Relaxed point defects in Mg2Ti3O8 (P63mc)

Each is one defect in a periodic cell, named by the atoms that it adds and removes. Nearby atoms may have rearranged, and its site needn't be the most stable one. Unless it was free, the lattice is the bulk crystal's, which may come from another functional.

One interstitial S atom (Mg12O48STi18, charge +6), loosely relaxed in r2SCAN:
79
Lattice="-8.8731 -5.1229 0 0 -10.2458 0 -5.9154 0 9.3406" pbc="T T T"
O -7.386 -7.935 0.284
O -4.469 -7.913 0.282
O -7.202 -12.861 0.404
O -8.896 -10.088 0.447
O -5.898 -4.875 0.366
O -5.914 -10.177 0.484
O -2.928 -10.043 0.481
O -1.705 -7.719 0.451
O -4.526 -2.616 0.481
O -1.319 -2.643 0.501
O -8.92 -5.091 0.557
O -2.919 -5.035 0.637
Mg -5.936 -6.752 0.978
Ti -4.531 -4.272 1.384
Ti -1.443 -9.319 1.536
Ti -1.357 -4.331 1.465
Ti -7.477 -4.197 1.525
Ti -5.945 -11.882 1.585
Ti -4.395 -9.383 1.588
Ti -8.952 -6.721 1.624
Ti -7.313 -9.355 1.674
Ti -2.896 -6.711 1.663
O -7.33 -5.998 2.344
O -4.518 -6.024 2.364
O -8.85 -13.633 2.477
O -7.343 -11.054 2.511
O -4.52 -11.03 2.512
O -5.905 -8.477 2.491
O -10.405 -11.059 2.575
O -8.842 -8.515 2.603
O -10.257 -5.895 2.578
O -5.92 -3.405 2.568
O -2.971 -8.524 2.65
O -2.969 -3.569 2.941
Mg -2.98 -1.203 3.592
Mg -8.881 -11.936 3.654
Mg -5.88 -6.802 3.735
S -2.969 -3.629 4.447
Mg -6.03 -3.475 4.547
Mg -8.769 -8.58 4.607
Mg -11.833 -13.665 4.712
O -10.663 -7.961 4.865
O -4.146 -2.83 4.859
O -11.845 -10.117 4.967
O -10.193 -12.706 5.141
O -7.576 -12.716 5.075
O -8.892 -10.435 5.119
O -7.206 -7.585 5.091
O -5.895 -5.304 5.142
O -4.586 -7.573 5.156
O -5.8 -10.283 5.293
O -11.836 -5.374 5.284
O -8.978 -5.164 5.293
Ti -7.28 -11.1 6.194
Ti -5.947 -8.592 6.2
Ti -7.504 -5.96 6.233
Ti -8.86 -3.462 6.174
Ti -10.263 -11.103 6.315
Ti -4.517 -5.995 6.335
Ti -10.388 -5.892 6.573
Ti -4.409 -0.764 6.583
O -11.822 -11.85 7.093
O -7.365 -9.434 7.133
O -8.897 -6.875 7.158
O -7.44 -4.307 7.152
O -5.906 -1.743 7.168
O -13.368 -14.507 7.322
O -8.866 -11.949 7.281
O -5.918 -6.832 7.304
O -10.3 -4.262 7.311
O -13.25 -9.482 7.363
O -10.413 -9.489 7.366
O -11.834 -6.899 7.43
Ti -11.836 -8.734 8.245
Mg -11.829 -13.54 8.272
Mg -8.805 -8.553 8.291
Mg -5.988 -3.425 8.275
Mg -8.834 -11.913 9.245
Mg -5.924 -6.858 9.275

One interstitial S atom (Mg12O48STi18, charge -1, atomic moments summing to 0.8 μB), loosely relaxed in r2SCAN:
79
Lattice="-8.8731 -5.1229 0 0 -10.2458 0 -5.9154 0 9.3406" pbc="T T T"
Mg -6.034 -6.764 0.243
Mg -2.838 -1.637 0.248
Mg -8.87 -12.094 0.257
O -7.096 -12.875 0.406
O -3.051 -9.955 0.405
O -7.598 -7.911 0.401
O -1.777 -7.756 0.403
O -5.824 -4.83 0.398
O -1.267 -2.787 0.396
O -8.87 -10.16 0.513
O -4.361 -7.731 0.515
O -4.514 -2.602 0.513
O -5.913 -10.246 0.609
O -8.871 -5.121 0.555
O -2.957 -5.127 0.605
Ti -5.887 -11.914 1.61
Ti -7.367 -9.435 1.618
Ti -4.48 -9.392 1.614
Ti -1.451 -9.41 1.602
Ti -8.87 -6.806 1.589
Ti -2.972 -6.793 1.611
Ti -7.419 -4.283 1.604
Ti -4.393 -4.278 1.609
Ti -1.502 -4.306 1.606
O -8.872 -13.268 2.063
O -7.052 -6.174 2.054
O -1.816 -1.053 2.052
O -10.413 -11.092 2.575
O -7.327 -11.093 2.578
O -4.473 -11.049 2.579
O -5.941 -8.599 2.582
O -4.397 -5.926 2.577
O -2.931 -3.474 2.57
O -8.872 -8.54 2.678
O -2.953 -8.54 2.684
O -5.914 -3.42 2.682
S -8.871 -5.143 3.518
Mg -8.867 -11.938 3.648
Mg -5.904 -6.839 3.647
Mg -2.966 -1.712 3.644
Mg -11.804 -13.665 4.665
Mg -8.875 -8.509 4.661
Mg -5.931 -3.43 4.664
O -8.865 -10.425 5.149
O -4.595 -7.594 5.148
O -4.278 -2.461 5.147
O -10.156 -12.723 5.178
O -10.516 -7.555 5.173
O -7.235 -7.561 5.179
O -11.801 -5.315 5.178
O -5.939 -5.328 5.176
O -7.573 -2.483 5.178
O -11.827 -10.244 5.276
O -5.913 -10.243 5.293
O -8.87 -5.114 5.416
Ti -10.376 -11.066 6.288
Ti -7.363 -11.06 6.311
Ti -11.842 -8.573 6.286
Ti -5.897 -8.581 6.312
Ti -4.397 -5.97 6.288
Ti -4.484 -0.845 6.309
Ti -10.389 -5.965 6.428
Ti -7.382 -6.01 6.431
Ti -8.845 -3.385 6.431
O -13.325 -14.528 7.221
O -11.814 -11.915 7.205
O -13.285 -9.418 7.199
O -10.389 -9.394 7.204
O -7.372 -9.395 7.221
O -5.917 -1.683 7.222
O -8.891 -6.796 7.273
O -10.313 -4.266 7.275
O -7.41 -4.299 7.277
O -8.857 -11.923 7.405
O -5.896 -6.851 7.404
O -11.856 -6.831 7.403
Mg -11.77 -13.605 8.364
Mg -8.951 -8.511 8.365
Mg -5.893 -3.499 8.362

One interstitial S atom (Mg12O48STi18, charge +1, atomic moments summing to 0.8 μB), loosely relaxed in r2SCAN:
79
Lattice="-8.8731 -5.1229 0 0 -10.2458 0 -5.9154 0 9.3406" pbc="T T T"
Mg -2.986 -11.912 0.01
Mg -5.993 -6.785 0.043
Mg -8.902 -11.969 0.126
O -3.018 -10.009 0.414
O -7.61 -7.814 0.424
O -1.738 -7.745 0.395
O -5.893 -4.871 0.437
O -1.34 -2.645 0.432
O -7.221 -12.9 0.451
O -8.912 -10.057 0.484
O -4.343 -7.749 0.479
O -4.607 -2.615 0.491
O -5.929 -10.237 0.604
O -8.856 -5.132 0.632
O -2.975 -5.109 0.601
Ti -1.488 -9.379 1.517
Ti -8.986 -6.864 1.509
Ti -5.871 -11.879 1.649
Ti -7.382 -9.424 1.601
Ti -4.496 -9.368 1.607
Ti -3.003 -6.791 1.586
Ti -4.414 -4.279 1.607
Ti -7.425 -4.168 1.57
Ti -1.537 -4.331 1.66
O -8.984 -13.483 2.342
O -7.134 -6.116 2.28
O -1.615 -0.816 2.414
O -7.384 -11.078 2.535
O -2.965 -3.434 2.546
O -10.412 -11.079 2.556
O -4.479 -11.054 2.568
O -5.938 -8.587 2.564
O -4.404 -5.94 2.563
O -8.898 -8.515 2.658
O -2.986 -8.519 2.652
O -5.935 -3.404 2.675
S -8.094 -5.581 3.594
Mg -8.884 -11.938 3.675
Mg -5.751 -6.934 3.747
Mg -2.97 -1.696 3.681
Mg -11.804 -13.672 4.655
Mg -8.852 -8.504 4.672
Mg -5.92 -3.441 4.684
O -7.573 -12.731 5.145
O -8.862 -10.422 5.131
O -10.508 -7.56 5.149
O -4.274 -2.467 5.139
O -10.177 -12.711 5.153
O -7.192 -7.605 5.223
O -4.558 -7.619 5.21
O -11.825 -5.312 5.165
O -5.9 -5.342 5.193
O -11.84 -10.253 5.276
O -5.909 -10.235 5.294
O -8.91 -5.096 5.324
Ti -10.385 -11.062 6.274
Ti -7.367 -11.065 6.274
Ti -11.83 -8.573 6.267
Ti -4.38 -5.957 6.339
Ti -10.381 -5.946 6.348
Ti -8.875 -3.404 6.342
Ti -4.491 -0.856 6.303
Ti -5.891 -8.601 6.359
Ti -7.388 -6.003 6.458
O -11.801 -11.901 7.246
O -13.272 -9.402 7.223
O -10.377 -9.394 7.191
O -7.368 -9.427 7.246
O -10.323 -4.269 7.244
O -5.928 -1.696 7.206
O -13.333 -14.566 7.266
O -8.873 -11.939 7.349
O -8.888 -6.784 7.253
O -7.431 -4.294 7.253
O -11.842 -6.833 7.363
O -5.906 -6.832 7.425
Mg -11.814 -13.634 8.348
Mg -8.928 -8.528 8.322
Mg -5.917 -3.442 8.331

One interstitial S atom (Mg12O48STi18, charge +3, atomic moments summing to 0.9 μB), loosely relaxed in r2SCAN:
79
Lattice="-8.8731 -5.1229 0 0 -10.2458 0 -5.9154 0 9.3406" pbc="T T T"
Mg -8.835 -11.976 0.015
O -5.607 -4.948 0.322
O -4.432 -2.905 0.327
O -2.958 -10.074 0.395
O -7.553 -7.78 0.41
O -1.639 -7.787 0.431
O -7.145 -12.948 0.529
O -8.871 -10.066 0.45
O -4.273 -7.778 0.467
O -3.138 -5.01 0.487
O -1.326 -2.665 0.471
O -5.926 -10.339 0.611
O -8.799 -5.084 0.605
S -4.389 -4.291 0.983
Ti -1.469 -9.451 1.491
Ti -7.334 -9.376 1.52
Ti -4.488 -9.477 1.56
Ti -8.832 -6.745 1.582
Ti -2.957 -6.914 1.659
Ti -1.411 -4.234 1.676
Ti -6.021 -11.927 1.842
Ti -7.473 -4.192 1.832
O -10.384 -11.088 2.428
O -4.422 -11.151 2.491
O -5.901 -8.599 2.507
O -10.293 -5.957 2.504
O -7.34 -5.968 2.491
O -8.917 -13.683 2.583
O -7.396 -11.053 2.598
O -2.952 -8.592 2.621
O -8.829 -8.518 2.638
O -4.258 -6.098 2.798
O -2.766 -3.514 2.805
O -5.991 -3.379 2.809
Ti -4.31 -4.348 3.547
Mg -8.945 -11.915 3.634
Mg -2.91 -1.64 3.649
Mg -5.948 -6.908 3.664
Mg -8.924 -8.474 4.619
Mg -3.037 -8.517 4.601
O -5.688 -5.183 4.908
O -4.277 -2.713 4.906
O -10.271 -12.671 5.072
O -7.669 -12.657 5.074
O -8.941 -10.38 5.077
O -7.288 -7.497 5.138
O -11.94 -5.304 5.115
O -11.889 -10.207 5.162
O -5.956 -10.178 5.237
O -4.66 -7.601 5.183
O -10.54 -7.525 5.164
O -8.944 -5.134 5.248
Mg -6.032 -3.351 5.635
Ti -10.441 -11.035 6.226
Ti -7.455 -11.017 6.166
Ti -10.414 -5.878 6.244
Ti -8.968 -3.397 6.151
Ti -11.846 -8.518 6.277
Ti -6.019 -8.536 6.267
Ti -7.579 -5.983 6.347
Ti -4.47 -5.959 6.293
Ti -4.541 -0.711 6.301
O -7.361 -4.203 7.035
O -5.957 -1.78 7.025
O -10.424 -4.207 7.139
O -4.519 -4.215 7.127
O -11.871 -11.846 7.197
O -10.444 -9.388 7.183
O -7.455 -9.385 7.177
O -13.439 -14.543 7.282
O -8.941 -11.919 7.253
O -11.919 -6.805 7.289
O -5.968 -6.763 7.322
O -8.943 -6.714 7.282
Mg -11.938 -13.571 8.216
Mg -8.912 -8.526 8.322
Mg -5.952 -3.423 8.393
Mg -8.805 -11.938 9.22
Mg -11.82 -6.895 9.272

One interstitial S atom (Mg12O48STi18, charge +5, atomic moments summing to 0.8 μB), loosely relaxed in r2SCAN:
79
Lattice="-8.8731 -5.1229 0 0 -10.2458 0 -5.9154 0 9.3406" pbc="T T T"
Mg -8.818 -11.988 0.021
O -5.574 -4.965 0.288
O -4.396 -2.924 0.287
O -2.943 -10.05 0.415
O -7.565 -7.8 0.442
O -3.107 -5.028 0.412
O -7.12 -12.962 0.526
O -8.901 -10.077 0.492
O -4.267 -7.774 0.473
O -1.645 -7.755 0.466
O -1.326 -2.671 0.49
O -5.939 -10.328 0.613
O -8.808 -5.077 0.608
S -4.34 -4.315 0.849
Ti -1.452 -9.457 1.518
Ti -4.488 -9.484 1.551
Ti -7.321 -9.383 1.557
Ti -8.828 -6.739 1.584
Ti -2.952 -6.937 1.656
Ti -1.39 -4.229 1.685
Ti -6.007 -11.933 1.838
Ti -7.459 -4.201 1.831
O -4.414 -11.146 2.471
O -5.896 -8.6 2.507
O -10.293 -5.951 2.508
O -7.34 -5.973 2.483
O -1.557 -5.942 2.458
O -8.893 -13.683 2.584
O -7.381 -11.073 2.604
O -2.957 -8.565 2.635
O -8.856 -8.527 2.662
O -4.323 -5.96 2.681
O -2.92 -3.523 2.686
O -5.869 -3.446 2.71
Mg -8.952 -11.911 3.637
Mg -2.927 -1.651 3.635
Mg -5.945 -6.89 3.652
Ti -4.306 -4.35 3.705
Mg -3.04 -8.526 4.625
Mg -8.919 -8.47 4.657
O -5.684 -5.168 4.918
O -4.29 -2.731 4.915
O -10.273 -12.668 5.08
O -7.662 -12.66 5.081
O -8.942 -10.384 5.082
O -7.28 -7.482 5.138
O -11.954 -5.319 5.11
O -11.903 -10.197 5.159
O -5.953 -10.173 5.24
O -4.657 -7.573 5.176
O -10.566 -7.544 5.154
O -8.946 -5.135 5.256
Mg -6.039 -3.35 5.697
Ti -8.97 -3.395 6.149
Ti -10.417 -11.042 6.221
Ti -7.45 -11.024 6.165
Ti -6.031 -8.53 6.248
Ti -10.427 -5.884 6.226
Ti -11.835 -8.508 6.326
Ti -4.474 -5.974 6.339
Ti -4.54 -0.71 6.308
Ti -7.581 -5.983 6.357
O -5.961 -1.77 7.039
O -10.436 -4.213 7.122
O -7.374 -4.21 7.051
O -4.522 -4.217 7.139
O -11.865 -11.832 7.201
O -10.444 -9.393 7.188
O -7.456 -9.375 7.157
O -13.448 -14.535 7.262
O -8.941 -11.914 7.255
O -11.926 -6.804 7.3
O -5.967 -6.776 7.332
O -8.953 -6.717 7.269
Mg -11.959 -13.562 8.182
Mg -8.904 -8.519 8.32
Mg -5.956 -3.432 8.415
Mg -8.772 -11.909 9.217
Mg -11.831 -6.928 9.281

One interstitial S atom (Mg32O128STi48), loosely relaxed in r2SCAN:
209
Lattice="0 -10.2458 -9.3406 0 -10.2458 9.3406 -11.8308 0 -9.3406" pbc="T T T"
O -11.829 -10.236 -18.077
Ti -11.822 -11.914 -17.064
O -10.389 -11.071 -16.129
Mg -8.866 -8.534 -13.994
O -8.857 -10.456 -13.558
O -10.185 -12.721 -13.55
O -10.511 -7.58 -13.546
O -5.917 -10.476 -13.415
Ti -8.878 -13.721 -12.399
Ti -10.391 -11.078 -12.433
Ti -11.815 -8.568 -12.397
Ti -10.317 -5.94 -12.406
Ti -7.388 -11.125 -12.32
O -7.354 -9.367 -11.587
O -4.477 -9.367 -11.589
O -10.333 -14.538 -11.467
O -11.82 -11.917 -11.474
O -10.355 -9.408 -11.488
O -10.345 -4.271 -11.468
O -5.915 -11.908 -11.374
O -8.886 -6.78 -11.446
O -8.882 -11.964 -11.327
O -11.829 -6.83 -11.343
Mg -8.854 -8.539 -10.36
Mg -5.915 -13.686 -10.329
Mg -5.916 -6.886 -9.382
Mg -8.888 -11.966 -9.324
Mg -2.943 -11.966 -9.325
Mg -11.812 -6.82 -9.349
O -10.215 -18.024 -8.862
O -5.915 -15.184 -8.86
O -10.535 -12.901 -8.879
O -7.227 -12.896 -8.883
O -4.603 -12.896 -8.883
O -8.865 -10.063 -8.892
O -2.966 -10.063 -8.891
O -10.183 -7.794 -8.884
O -7.561 -7.801 -8.887
O -4.27 -7.802 -8.887
O -5.917 -4.998 -8.89
O -11.826 -4.925 -8.88
O -10.51 -2.65 -8.866
O -8.884 -5.147 -8.753
O -8.883 -15.355 -8.747
O -11.829 -10.236 -8.738
O -5.915 -10.241 -8.745
Ti -7.42 -4.32 -7.76
Ti -10.425 -19.631 -7.701
Ti -8.876 -17.022 -7.749
Ti -10.334 -14.532 -7.724
Ti -7.438 -14.508 -7.738
Ti -4.392 -14.507 -7.738
Ti -5.916 -11.91 -7.733
Ti -10.359 -9.425 -7.748
Ti -7.356 -9.408 -7.727
Ti -4.471 -9.412 -7.728
Ti -1.467 -9.422 -7.746
Ti -8.88 -6.805 -7.734
Ti -2.954 -6.803 -7.732
Ti -10.313 -4.294 -7.731
O -10.339 -16.201 -6.806
O -7.462 -16.151 -6.788
O -4.368 -16.15 -6.787
O -8.886 -13.667 -6.813
O -2.944 -13.667 -6.811
O -10.369 -11.089 -6.812
O -7.37 -11.086 -6.803
O -4.462 -11.088 -6.802
O -1.463 -11.088 -6.81
O -11.806 -8.569 -6.786
O -5.915 -8.571 -6.799
O -0.023 -8.569 -6.786
O -10.329 -5.974 -6.808
O -7.425 -5.985 -6.811
O -4.408 -5.987 -6.813
O -8.866 -3.481 -6.81
O -8.881 -18.775 -6.663
O -5.916 -13.646 -6.669
O -2.962 -8.55 -6.674
O -8.869 -8.55 -6.675
O -11.823 -3.411 -6.668
O -5.917 -3.441 -6.71
Mg -8.88 -11.941 -5.658
Mg -2.952 -11.941 -5.654
Mg -5.916 -6.831 -5.665
Mg -0.001 -6.825 -5.665
Mg -8.874 -1.742 -5.674
Mg -5.915 -16.796 -5.646
Mg -11.826 -13.659 -4.667
Mg -0.006 -13.659 -4.667
Mg -5.915 -13.591 -4.669
Mg -8.876 -8.529 -4.674
Mg -2.957 -8.53 -4.673
Mg -5.916 -3.422 -4.706
O -7.281 -17.684 -4.224
O -4.549 -17.681 -4.225
O 0.001 -15.558 -4.208
O -10.193 -12.694 -4.198
O -7.573 -12.688 -4.195
O -4.259 -12.688 -4.192
O -1.638 -12.694 -4.193
O -8.88 -10.422 -4.192
O -2.953 -10.422 -4.189
O -10.525 -7.589 -4.204
O -7.228 -7.588 -4.199
O -4.604 -7.588 -4.198
O -1.307 -7.589 -4.205
O -5.916 -5.315 -4.196
O -0.002 -5.312 -4.209
O -7.558 -2.488 -4.18
O -4.274 -2.485 -4.183
O -5.916 -15.46 -4.143
O -8.883 -15.338 -4.052
O -5.915 -10.239 -4.057
O 0 -10.239 -4.071
O -8.872 -5.129 -4.066
O -2.96 -5.128 -4.067
O -2.948 -15.337 -4.05
Ti -5.915 -18.816 -3.284
Ti -1.517 -16.185 -3.064
Ti -10.326 -5.963 -3.054
Ti -1.507 -5.965 -3.056
Ti -2.951 -3.474 -3.061
Ti -7.429 -16.174 -2.997
Ti -4.403 -16.174 -2.996
Ti -8.889 -13.681 -3.046
Ti -2.944 -13.679 -3.04
Ti -10.385 -11.068 -3.039
Ti -7.367 -11.07 -3.043
Ti -4.465 -11.072 -3.037
Ti -1.449 -11.069 -3.034
Ti -5.916 -8.575 -3.047
Ti -7.426 -5.964 -3.044
Ti -4.408 -5.962 -3.045
Ti -4.445 -0.882 -2.981
O -2.947 -17.025 -2.104
O -7.451 -14.495 -2.096
O -4.383 -14.495 -2.094
O -1.488 -14.518 -2.125
O -5.918 -11.917 -2.123
O -10.397 -9.396 -2.115
O -7.372 -9.399 -2.113
O -4.462 -9.399 -2.112
O -1.434 -9.394 -2.115
O -8.881 -6.805 -2.131
O -2.95 -6.805 -2.132
O -7.43 -4.296 -2.112
O -4.401 -4.293 -2.114
O -1.498 -4.29 -2.129
O -5.916 -17.095 -2.038
O -0.003 -17.077 -2.002
O -8.885 -11.93 -1.978
O -2.947 -11.929 -1.973
O -5.916 -6.831 -1.985
O -2.951 -1.718 -1.987
Mg -2.976 -18.786 -1.018
Mg -5.918 -13.688 -1.026
Mg -0.001 -13.652 -0.997
Mg -8.893 -8.526 -0.999
Mg -2.937 -8.525 -1
Mg 0 -3.404 -0.997
Mg -0.017 -17.067 -0.007
Mg -8.849 -11.959 0.043
Mg -5.915 -6.86 0.041
Mg -2.985 -11.956 0.058
O -7.217 -12.975 0.391
O -4.614 -12.983 0.388
O -7.611 -7.77 0.444
O -4.218 -7.767 0.442
O -1.647 -18.041 0.458
O -0.004 -15.171 0.462
O -1.321 -12.896 0.473
O -8.873 -10.038 0.478
O -2.955 -10.033 0.471
O -1.613 -7.775 0.478
O -1.296 -2.654 0.463
O -2.948 -15.394 0.587
O -2.947 -5.107 0.594
O -5.918 -10.183 0.668
Ti -5.921 -11.96 1.528
Ti -4.413 -14.563 1.572
Ti -1.519 -14.54 1.613
Ti -0.012 -11.916 1.613
Ti -7.436 -9.44 1.62
Ti -4.39 -9.445 1.612
Ti -1.401 -9.38 1.638
Ti -2.955 -6.775 1.59
Ti -1.497 -4.285 1.618
O -4.343 -11.279 2.341
O -5.911 -8.143 2.309
O -7.476 -11.279 2.36
O -1.503 -16.22 2.534
O -2.965 -13.725 2.527
O -1.442 -11.07 2.548
O -1.492 -5.955 2.534
O -0.007 -13.658 2.673
O -2.949 -8.529 2.674
S -5.912 -9.293 3.597
Mg -2.958 -11.987 3.664
Mg 0.001 -6.823 3.676
Mg -2.966 -8.532 4.684
O -1.648 -12.72 5.128
O -2.974 -10.454 5.121
O -1.32 -7.58 5.136
O -0.003 -10.237 5.268
Ti -1.444 -11.076 6.248
Ti -0.015 -8.566 6.285
O -0.012 -11.918 7.203
O -1.476 -9.409 7.193

One interstitial Ni atom (Mg12NiO48Ti18, charge +2, atomic moments summing to 2 μB), loosely relaxed in r2SCAN:
79
Lattice="-8.8731 -5.1229 0 0 -10.2458 0 -5.9154 0 9.3406" pbc="T T T"
Mg -2.982 -1.723 0.031
O -7.261 -12.895 0.388
O -5.922 -4.971 0.387
O -2.962 -10.072 0.485
O -8.889 -10.039 0.479
O -7.559 -7.76 0.503
O -4.266 -7.808 0.456
O -1.629 -7.793 0.478
O -8.928 -5.165 0.549
O -4.63 -2.676 0.507
O -1.333 -2.652 0.509
O -5.929 -10.265 0.624
O -2.974 -5.117 0.623
Ti -7.424 -4.293 1.264
Ti -7.354 -9.423 1.628
Ti -4.486 -9.42 1.594
Ti -1.472 -9.411 1.631
Ti -2.973 -6.788 1.595
Ti -1.527 -4.311 1.625
Ti -5.914 -11.944 1.714
Ti -8.897 -6.812 1.668
Ti -4.425 -4.278 1.712
O -10.39 -11.102 2.547
O -7.395 -11.098 2.548
O -4.435 -5.99 2.533
O -8.838 -13.756 2.581
O -4.482 -11.101 2.565
O -5.919 -8.58 2.553
O -10.327 -5.955 2.571
O -7.456 -5.9 2.592
O -6.038 -3.491 2.608
O -2.983 -3.466 2.581
O -8.88 -8.538 2.686
O -2.958 -8.547 2.662
Mg -5.922 -6.846 3.647
Mg -8.886 -11.96 3.652
Mg -2.965 -1.709 3.656
Ni -7.536 -4.353 3.877
Mg -2.948 -8.514 4.636
Mg -8.849 -8.546 4.661
O -8.834 -10.457 5.132
O -10.491 -7.581 5.126
O -4.6 -7.553 5.125
O -11.808 -5.29 5.131
O -6.022 -5.257 5.064
O -7.572 -2.605 5.062
O -4.222 -2.428 5.13
O -10.182 -12.705 5.17
O -7.224 -7.581 5.168
O -8.851 -5.118 5.25
O -11.802 -10.248 5.25
O -5.906 -10.216 5.27
Mg -5.845 -3.371 5.705
Ti -11.768 -8.548 6.241
Ti -4.366 -5.957 6.241
Ti -4.423 -0.82 6.24
Ti -10.382 -11.072 6.272
Ti -7.365 -11.01 6.272
Ti -5.865 -8.567 6.28
Ti -10.316 -5.942 6.257
Ti -7.421 -6.026 6.354
Ti -8.884 -3.411 6.363
O -4.495 -4.222 7.088
O -5.913 -1.775 7.093
O -13.309 -14.514 7.2
O -11.85 -11.879 7.212
O -10.357 -9.397 7.196
O -7.345 -9.425 7.221
O -8.879 -6.785 7.233
O -10.303 -4.293 7.221
O -7.348 -4.245 7.175
O -8.857 -11.949 7.344
O -11.809 -6.826 7.312
O -5.898 -6.806 7.327
Mg -11.778 -13.624 8.319
Mg -8.865 -8.558 8.366
Mg -5.92 -3.388 8.461
Mg -11.815 -6.875 9.306
Mg -5.937 -6.792 9.331

One interstitial Ni atom (Mg12NiO48Ti18, charge +4), loosely relaxed in r2SCAN:
79
Lattice="-8.8731 -5.1229 0 0 -10.2458 0 -5.9154 0 9.3406" pbc="T T T"
Mg -3.039 -1.752 0.035
O -7.288 -12.902 0.356
O -5.934 -5.004 0.369
O -2.977 -10.089 0.474
O -8.91 -10.023 0.474
O -4.273 -7.814 0.46
O -1.621 -7.804 0.51
O -7.575 -7.733 0.515
O -8.969 -5.187 0.526
O -1.363 -2.648 0.508
O -5.961 -10.272 0.625
O -3.007 -5.133 0.641
O -4.673 -2.717 0.55
Ti -7.446 -4.306 1.173
Ti -1.548 -9.464 1.571
Ti -7.401 -9.414 1.622
Ti -4.529 -9.409 1.638
Ti -8.979 -6.84 1.625
Ti -2.997 -6.816 1.614
Ti -5.963 -11.917 1.677
Ti -4.434 -4.322 1.715
Ti -1.548 -4.339 1.66
O -7.426 -11.095 2.533
O -8.799 -13.817 2.63
O -10.397 -11.112 2.559
O -4.525 -11.11 2.552
O -5.942 -8.579 2.563
O -10.348 -5.961 2.566
O -4.441 -6.011 2.555
O -7.496 -5.84 2.641
O -6.188 -3.577 2.639
O -3.012 -3.492 2.588
O -2.979 -8.566 2.659
O -8.9 -8.541 2.681
Mg -8.874 -11.969 3.639
Mg -5.928 -6.832 3.642
Mg -2.988 -1.712 3.612
Ni -7.561 -4.366 3.812
Mg -11.793 -13.607 4.626
Mg -8.808 -8.539 4.651
O -6.221 -5.165 4.884
O -7.583 -2.806 4.884
O -10.48 -7.58 5.068
O -11.814 -5.281 5.081
O -8.793 -5.08 5.113
O -4.215 -2.429 5.099
O -10.161 -12.67 5.168
O -8.739 -10.462 5.166
O -7.181 -7.588 5.172
O -4.553 -7.472 5.163
O -11.77 -10.286 5.271
O -5.917 -10.171 5.293
Mg -5.837 -3.369 5.663
Ti -10.287 -11.018 6.24
Ti -11.769 -8.553 6.161
Ti -10.331 -5.976 6.196
Ti -4.408 -0.789 6.179
Ti -5.811 -8.515 6.251
Ti -7.401 -5.994 6.328
Ti -8.886 -3.408 6.331
Ti -7.328 -10.898 6.429
Ti -4.223 -6.019 6.413
O -4.496 -4.231 7.042
O -5.916 -1.78 7.049
O -10.318 -9.353 7.149
O -7.348 -4.238 7.149
O -13.262 -14.503 7.169
O -8.874 -6.751 7.162
O -10.274 -4.313 7.151
O -8.802 -11.954 7.329
O -11.73 -11.865 7.313
O -7.282 -9.347 7.314
O -11.774 -6.812 7.251
O -5.874 -6.746 7.309
Mg -11.735 -13.675 8.307
Mg -8.888 -8.512 8.365
Mg -5.94 -3.387 8.439
Mg -11.817 -6.903 9.25
Mg -5.964 -6.777 9.326

One interstitial Ni atom (Mg12NiO48Ti18, charge +1, atomic moments summing to 1 μB), loosely relaxed in r2SCAN:
79
Lattice="-8.8731 -5.1229 0 0 -10.2458 0 -5.9154 0 9.3406" pbc="T T T"
Mg -8.838 -11.935 0.033
Mg -5.88 -6.813 0.032
Mg -2.929 -1.693 0.039
O -7.212 -12.907 0.525
O -8.824 -10.034 0.501
O -2.893 -10.04 0.522
O -4.237 -7.771 0.502
O -1.601 -7.767 0.522
O -7.53 -7.74 0.529
O -5.893 -4.917 0.52
O -4.581 -2.635 0.497
O -1.273 -2.627 0.516
O -5.877 -10.229 0.637
O -2.921 -5.103 0.626
O -8.835 -5.103 0.72
Ti -2.869 -6.764 1.641
Ti -4.39 -4.317 1.638
Ti -1.503 -4.226 1.642
Ti -5.827 -11.889 1.65
Ti -7.343 -9.444 1.651
Ti -1.468 -9.418 1.737
Ti -4.464 -9.349 1.652
Ti -8.776 -6.811 1.738
Ti -7.386 -4.2 1.742
O -8.852 -13.676 2.632
O -10.335 -11.054 2.572
O -7.326 -11.075 2.583
O -4.418 -11.061 2.578
O -5.885 -8.548 2.582
O -10.273 -5.953 2.621
O -7.379 -5.928 2.628
O -4.362 -5.95 2.572
O -2.931 -3.431 2.569
O -8.835 -8.534 2.723
O -2.929 -8.512 2.723
O -5.868 -3.394 2.724
Mg -8.852 -11.926 3.702
Mg -5.86 -6.795 3.694
Mg -2.91 -1.707 3.692
Mg -11.782 -13.631 4.713
Mg -8.846 -8.516 4.715
Mg -5.873 -3.406 4.715
O -7.2 -7.55 5.143
O -4.22 -2.463 5.143
O -10.146 -12.685 5.186
O -7.521 -12.694 5.158
O -8.837 -10.416 5.161
O -10.481 -7.567 5.18
O -4.559 -7.562 5.155
O -11.786 -5.293 5.151
O -5.871 -5.297 5.182
O -11.787 -10.229 5.316
O -5.866 -10.22 5.273
O -8.833 -5.098 5.313
Ti -7.342 -11.074 6.229
Ti -5.897 -8.502 6.208
Ti -4.391 -0.856 6.205
Ti -10.361 -11.075 6.337
Ti -11.765 -8.568 6.333
Ti -10.263 -5.95 6.331
Ti -7.387 -5.909 6.329
Ti -4.368 -5.916 6.334
Ti -8.851 -3.438 6.332
O -13.294 -14.507 7.233
O -7.365 -9.343 7.231
O -10.297 -4.259 7.249
O -5.854 -1.705 7.234
O -11.794 -11.909 7.257
O -13.242 -9.383 7.254
O -10.334 -9.388 7.26
O -8.833 -6.777 7.254
O -7.38 -4.258 7.256
O -8.816 -11.924 7.37
O -11.793 -6.808 7.361
O -5.878 -6.813 7.363
Ni -5.865 -10.22 8.208
Mg -11.798 -13.642 8.398
Mg -8.844 -8.509 8.402
Mg -5.871 -3.407 8.402
